Relaxed structures: Fm-3m Xe(100) on P-4m2 InGaP2(100) [zincblende (110)]

6 cells of Xe(100) on 5 of InGaP2(100), with [01-3] along [02-1]; the film is strained by +2.9% and −1.7% in the plane and +0.0% along its normal. The learned potential PET-MAD placed the film on the substrate, for up to three pairs of terminations. DFT then relaxed up to 6 Å on each side of the interface, with the rest of the substrate held and the rest of the film rigid, and the same atoms of each slab alone.

The interface (Ga30In30P60Xe36), relaxed in r2SCAN+rVV10:
156
Lattice="-7.9693 5.7092 0 -3.9847 -11.4185 0 0 0 56" pbc="T T F"
P -3.989 -9.969 7.201
P -7.974 -4.26 7.201
P -3.989 -4.26 7.201
P -7.974 1.449 7.201
P -3.989 1.449 7.201
Ga -5.981 -8.921 7.895
Ga -9.965 -3.212 7.895
Ga -5.981 -3.212 7.895
Ga -1.996 -3.212 7.895
Ga -5.981 2.497 7.895
In -3.983 -11.402 9.338
In -7.968 -5.693 9.338
In -3.983 -5.693 9.338
In -7.968 0.016 9.338
In -3.983 0.016 9.338
P -5.977 -7.24 9.513
P -9.962 -1.53 9.513
P -5.977 -1.53 9.513
P -1.992 -1.53 9.513
P -5.977 4.179 9.513
P -3.983 -9.896 11.422
P -7.968 -4.187 11.422
P -3.983 -4.187 11.422
P -7.968 1.523 11.422
P -3.983 1.523 11.422
Ga -5.975 -8.581 11.486
Ga -9.959 -2.872 11.486
Ga -5.975 -2.872 11.486
Ga -1.99 -2.872 11.486
Ga -5.975 2.837 11.486
P -5.977 -7.257 13.445
In -7.969 -5.709 13.445
In -3.985 -5.709 13.445
P -9.962 -1.548 13.445
P -5.977 -1.548 13.445
P -1.992 -1.548 13.445
In -7.969 0 13.445
In -3.985 0 13.445
In 0 0 13.445
P -5.977 4.161 13.445
P -3.985 -9.87 15.437
Ga -5.977 -8.564 15.437
P -7.969 -4.161 15.437
P -3.985 -4.161 15.437
Ga -9.962 -2.855 15.437
Ga -5.977 -2.855 15.437
Ga -1.992 -2.855 15.437
P -7.969 1.548 15.437
P -3.985 1.548 15.437
Ga -5.977 2.855 15.437
P -5.977 -7.257 17.429
In -7.969 -5.709 17.429
In -3.985 -5.709 17.429
P -9.962 -1.548 17.429
P -5.977 -1.548 17.429
P -1.992 -1.548 17.429
In -7.969 0 17.429
In -3.985 0 17.429
In 0 0 17.429
P -5.977 4.161 17.429
P -3.985 -9.87 19.422
Ga -5.977 -8.564 19.422
P -7.969 -4.161 19.422
P -3.985 -4.161 19.422
Ga -9.962 -2.855 19.422
Ga -5.977 -2.855 19.422
Ga -1.992 -2.855 19.422
P -7.969 1.548 19.422
P -3.985 1.548 19.422
Ga -5.977 2.855 19.422
P -5.977 -7.257 21.414
In -7.969 -5.709 21.414
In -3.985 -5.709 21.414
P -9.962 -1.548 21.414
P -5.977 -1.548 21.414
P -1.992 -1.548 21.414
In -7.969 0 21.414
In -3.985 0 21.414
In 0 0 21.414
P -5.977 4.161 21.414
P -3.985 -9.87 23.406
Ga -5.977 -8.564 23.406
P -7.969 -4.161 23.406
P -3.985 -4.161 23.406
Ga -9.962 -2.855 23.406
Ga -5.977 -2.855 23.406
Ga -1.992 -2.855 23.406
P -7.969 1.548 23.406
P -3.985 1.548 23.406
Ga -5.977 2.855 23.406
P -5.977 -7.278 25.402
In -7.972 -5.719 25.389
In -3.986 -5.713 25.396
P -9.963 -1.567 25.403
P -5.977 -1.569 25.404
P -1.995 -1.572 25.409
In -7.97 -0.005 25.395
In -3.985 -0.007 25.392
In -0.003 -0.009 25.393
P -5.98 4.138 25.405
P -3.989 -9.877 27.421
Ga -5.978 -8.553 27.44
P -7.974 -4.158 27.411
P -3.989 -4.159 27.424
Ga -9.969 -2.843 27.439
Ga -5.983 -2.839 27.444
P -7.975 1.546 27.427
P -3.989 1.549 27.418
Ga -5.983 2.869 27.448
Ga -1.997 -2.839 27.456
In -7.967 -6.089 28.993
In -3.991 -6.085 29.017
In -7.976 -0.387 29.014
In -3.996 -0.379 29.007
In -7.978 5.334 29.028
P -5.981 -7.465 29.538
P -9.971 -1.757 29.54
P -5.974 3.968 29.544
P -5.983 -1.758 29.552
P -2.005 -1.747 29.56
Xe -3.872 -4.716 32.42
Xe -4.233 -10.152 32.518
Xe -7.716 2.388 32.801
Xe -4.372 -0.41 33.048
Xe -7.648 -6.712 33.06
Xe -8.403 -2.324 33.18
Xe -3.828 -7.336 36.058
Xe -1.795 -1.632 36.202
Xe -9.854 -5.391 36.301
Xe -5.782 -3.575 36.265
Xe -7.748 0.258 36.417
Xe -3.823 2.17 36.364
Xe -4.815 -10.205 39.366
Xe -6.807 -6.399 39.366
Xe -2.823 -4.496 39.366
Xe -8.8 -2.593 39.366
Xe -4.815 -0.69 39.366
Xe -6.807 3.116 39.366
Xe -3.819 -7.351 42.426
Xe -9.796 -5.448 42.426
Xe -5.811 -3.545 42.426
Xe -1.827 -1.641 42.426
Xe -7.804 0.262 42.426
Xe -3.819 2.165 42.426
Xe -4.823 -10.19 45.541
Xe -6.816 -6.384 45.541
Xe -2.831 -4.481 45.541
Xe -8.808 -2.578 45.541
Xe -4.823 -0.675 45.541
Xe -6.816 3.131 45.541
Xe -3.813 -7.36 48.719
Xe -9.79 -5.457 48.719
Xe -5.805 -3.554 48.719
Xe -1.821 -1.651 48.719
Xe -7.798 0.252 48.719
Xe -3.813 2.155 48.719

The strained slab of Fm-3m Xe(100) alone (Xe36), relaxed in r2SCAN+rVV10:
36
Lattice="-7.9693 5.7092 0 -3.9847 -11.4185 0 0 0 28.8" pbc="T T F"
Xe -4.828 -10.209 6.607
Xe -6.815 -6.4 6.585
Xe -2.833 -4.502 6.608
Xe -8.809 -2.594 6.608
Xe -4.826 -0.695 6.607
Xe -6.819 3.111 6.602
Xe -3.828 -7.352 9.758
Xe -9.805 -5.449 9.75
Xe -5.821 -3.544 9.758
Xe -1.838 -1.64 9.757
Xe -7.816 0.264 9.758
Xe -3.828 2.166 9.755
Xe -4.82 -10.201 12.862
Xe -6.812 -6.395 12.862
Xe -2.828 -4.492 12.862
Xe -8.805 -2.589 12.862
Xe -4.82 -0.686 12.862
Xe -6.812 3.12 12.862
Xe -3.824 -7.346 15.922
Xe -9.801 -5.444 15.922
Xe -5.816 -3.54 15.922
Xe -1.831 -1.637 15.922
Xe -7.809 0.266 15.922
Xe -3.824 2.169 15.922
Xe -4.828 -10.186 19.036
Xe -6.821 -6.38 19.036
Xe -2.836 -4.477 19.036
Xe -8.813 -2.574 19.036
Xe -4.828 -0.671 19.036
Xe -6.821 3.135 19.036
Xe -3.818 -7.356 22.215
Xe -9.795 -5.453 22.215
Xe -5.81 -3.55 22.215
Xe -1.825 -1.647 22.215
Xe -7.802 0.256 22.215
Xe -3.818 2.159 22.215

The interface (Ga30In30P60Xe36), relaxed in r2SCAN+rVV10:
156
Lattice="-7.9693 5.7092 0 -3.9847 -11.4185 0 0 0 56" pbc="T T F"
P -5.983 -7.467 7.187
P -9.967 -1.758 7.187
P -5.983 -1.758 7.187
P -1.998 -1.758 7.187
P -5.983 3.951 7.187
In -7.976 -6.113 7.754
In -3.991 -6.113 7.754
In -7.976 -0.404 7.754
In -3.991 -0.404 7.754
In -7.976 5.305 7.754
P -3.984 -9.884 9.327
Ga -5.975 -8.574 9.297
P -7.968 -4.175 9.327
P -3.984 -4.175 9.327
Ga -9.96 -2.865 9.297
Ga -5.975 -2.865 9.297
Ga -1.99 -2.865 9.297
P -7.968 1.534 9.327
P -3.984 1.534 9.327
Ga -5.975 2.845 9.297
P -5.978 -7.285 11.327
P -9.962 -1.576 11.327
P -5.978 -1.575 11.327
P -1.993 -1.575 11.327
P -5.978 4.134 11.327
In -7.968 -5.722 11.359
In -3.984 -5.722 11.359
In -7.968 -0.013 11.359
In -3.984 -0.013 11.359
In -7.968 5.697 11.359
P -3.985 -9.87 13.328
Ga -5.977 -8.564 13.328
P -7.969 -4.161 13.328
P -3.985 -4.161 13.328
Ga -9.962 -2.855 13.328
Ga -5.977 -2.855 13.328
Ga -1.992 -2.855 13.328
P -7.969 1.548 13.328
P -3.985 1.548 13.328
Ga -5.977 2.855 13.328
P -5.977 -7.257 15.32
In -7.969 -5.709 15.32
In -3.985 -5.709 15.32
P -9.962 -1.548 15.32
P -5.977 -1.548 15.32
P -1.992 -1.548 15.32
In -7.969 0 15.32
In -3.985 0 15.32
In 0 0 15.32
P -5.977 4.161 15.32
P -3.985 -9.87 17.312
Ga -5.977 -8.564 17.312
P -7.969 -4.161 17.312
P -3.985 -4.161 17.312
Ga -9.962 -2.855 17.312
Ga -5.977 -2.855 17.312
Ga -1.992 -2.855 17.312
P -7.969 1.548 17.312
P -3.985 1.548 17.312
Ga -5.977 2.855 17.312
P -5.977 -7.257 19.305
In -7.969 -5.709 19.305
In -3.985 -5.709 19.305
P -9.962 -1.548 19.305
P -5.977 -1.548 19.305
P -1.992 -1.548 19.305
In -7.969 0 19.305
In -3.985 0 19.305
In 0 0 19.305
P -5.977 4.161 19.305
P -3.985 -9.87 21.297
Ga -5.977 -8.564 21.297
P -7.969 -4.161 21.297
P -3.985 -4.161 21.297
Ga -9.962 -2.855 21.297
Ga -5.977 -2.855 21.297
Ga -1.992 -2.855 21.297
P -7.969 1.548 21.297
P -3.985 1.548 21.297
Ga -5.977 2.855 21.297
P -5.977 -7.257 23.289
In -7.969 -5.709 23.289
In -3.985 -5.709 23.289
P -9.962 -1.548 23.289
P -5.977 -1.548 23.289
P -1.992 -1.548 23.289
In -7.969 0 23.289
In -3.985 0 23.289
In 0 0 23.289
P -5.977 4.161 23.289
Ga -9.966 -2.872 25.249
P -3.988 -9.898 25.323
Ga -5.98 -8.579 25.252
P -7.973 -4.188 25.322
P -3.989 -4.185 25.32
Ga -5.981 -2.869 25.25
Ga -1.997 -2.867 25.252
P -7.974 1.526 25.318
P -3.988 1.522 25.324
Ga -5.98 2.841 25.252
P -5.986 -7.241 27.232
P -9.972 -1.526 27.221
P -5.985 -1.521 27.223
P -1.999 -1.526 27.23
P -5.984 4.178 27.233
In -3.99 -11.395 27.413
In -7.977 -5.689 27.409
In -3.996 -5.688 27.404
In -7.981 0.023 27.4
In -3.991 0.025 27.414
Ga -9.97 -3.22 28.83
Ga -5.993 -3.22 28.828
Ga -2.007 -3.23 28.833
Ga -5.99 2.477 28.842
Ga -5.987 -8.932 28.851
P -3.987 -9.969 29.547
P -7.98 -4.261 29.539
P -4.004 -4.262 29.534
P -7.987 1.433 29.54
P -3.995 1.441 29.556
Xe -6.165 -6.874 32.361
Xe -5.793 -1.452 32.544
Xe -6.303 3.065 32.836
Xe -1.698 0.131 33.044
Xe -2.337 -4.856 33.071
Xe -9.642 -3.498 33.151
Xe -6.269 -4.302 36.072
Xe -4.3 -8.063 36.257
Xe -8.181 -0.507 36.337
Xe -4.268 1.444 36.254
Xe -10.278 -6.166 36.402
Xe -2.317 -2.37 36.401
Xe -7.272 -7.134 39.376
Xe -3.287 -5.231 39.376
Xe -9.264 -3.328 39.376
Xe -5.279 -1.424 39.376
Xe -1.295 0.479 39.376
Xe -7.272 2.382 39.376
Xe -4.283 -8.085 42.436
Xe -10.26 -6.182 42.436
Xe -6.275 -4.279 42.436
Xe -2.291 -2.376 42.436
Xe -8.268 -0.473 42.436
Xe -4.283 1.43 42.436
Xe -7.28 -7.119 45.551
Xe -3.295 -5.216 45.551
Xe -9.272 -3.312 45.551
Xe -5.287 -1.409 45.551
Xe -1.303 0.494 45.551
Xe -7.28 2.397 45.551
Xe -4.277 -8.095 48.73
Xe -10.254 -6.192 48.73
Xe -6.269 -4.289 48.73
Xe -2.285 -2.385 48.73
Xe -8.261 -0.482 48.73
Xe -4.277 1.421 48.73
